Relaxed surfaces of Hf6C5Hg4 (R-3m)

Miller indices refer to the conventional cell with roughly a = 3.3 Å, c = 74.7 Å. A slab's termination, or an adsorbate's site, needn't be the most stable one. Unless it was free, the lattice is the bulk crystal's, which may come from another functional.

A (0 1 -1 14) slab (25 C, 30 Hf and 20 Hg atoms), relaxed in r2SCAN with the first 27 atoms held:
75
Lattice="3.3105 0 0 0 28.3133 0 0 0 27.364" pbc="T T F"
C 0 8.792 11.574
Hf 1.655 7.24 11.826
Hg 0 1.532 12.019
C 0 5.493 11.974
Hf 1.655 4.048 12.284
Hg 1.655 24.252 12.273
Hf 0 18.708 12.553
Hg 0 26.818 12.564
Hg 1.655 21.224 12.818
C 1.655 17.264 12.863
Hf 0 15.517 13.011
C 1.655 13.965 13.263
Hf 0 12.309 13.46
C 1.655 10.701 13.682
Hf 0 9.093 13.904
C 1.655 7.437 14.101
Hf 0 5.885 14.353
Hg 1.655 0.177 14.546
C 1.655 4.138 14.5
Hf 0 2.694 14.811
Hg 0 22.897 14.8
Hf 1.655 17.353 15.08
Hg 1.655 25.463 15.091
Hg 0 19.87 15.345
C 0 15.909 15.39
Hf 1.655 14.162 15.538
C 0 12.61 15.79
Hg 1.655 23.591 6.868
Hg 0 26.058 7.321
Hf 0 21.213 7.589
C 1.655 19.854 7.752
Hf 0 18.121 8.127
C 1.655 16.603 8.22
Hf 0 14.963 8.553
C 1.655 13.361 8.659
Hg 0 0.503 9.003
Hf 0 11.777 8.964
C 1.655 10.123 9.079
Hg 1.655 2.977 9.357
Hf 0 8.612 9.372
C 1.655 6.869 9.475
Hf 0 5.485 9.731
Hf 1.655 20.063 10.036
Hg 1.655 26.28 9.961
Hg 0 22.695 10.121
C 0 18.553 10.333
Hf 1.655 16.867 10.551
C 0 15.268 10.74
Hf 1.655 13.656 10.985
C 0 12.028 11.159
Hf 1.655 10.444 11.41
Hf 1.655 10.958 15.954
C 0 9.374 16.205
Hf 1.655 7.746 16.379
C 0 6.133 16.624
Hf 1.655 4.534 16.812
C 0 2.849 17.031
Hg 0 27.02 17.243
Hf 1.655 1.339 17.328
Hg 1.655 23.435 17.403
Hf 0 15.917 17.633
C 1.655 14.532 17.889
Hf 0 12.79 17.992
Hg 1.655 18.425 18.007
C 1.655 11.278 18.285
Hf 0 9.625 18.4
Hg 0 20.898 18.361
C 1.655 8.041 18.705
Hf 0 6.438 18.811
C 1.655 4.799 19.144
Hf 0 3.28 19.237
C 1.655 1.548 19.612
Hf 0 0.188 19.775
Hg 0 23.657 20.043
Hg 1.655 26.124 20.496
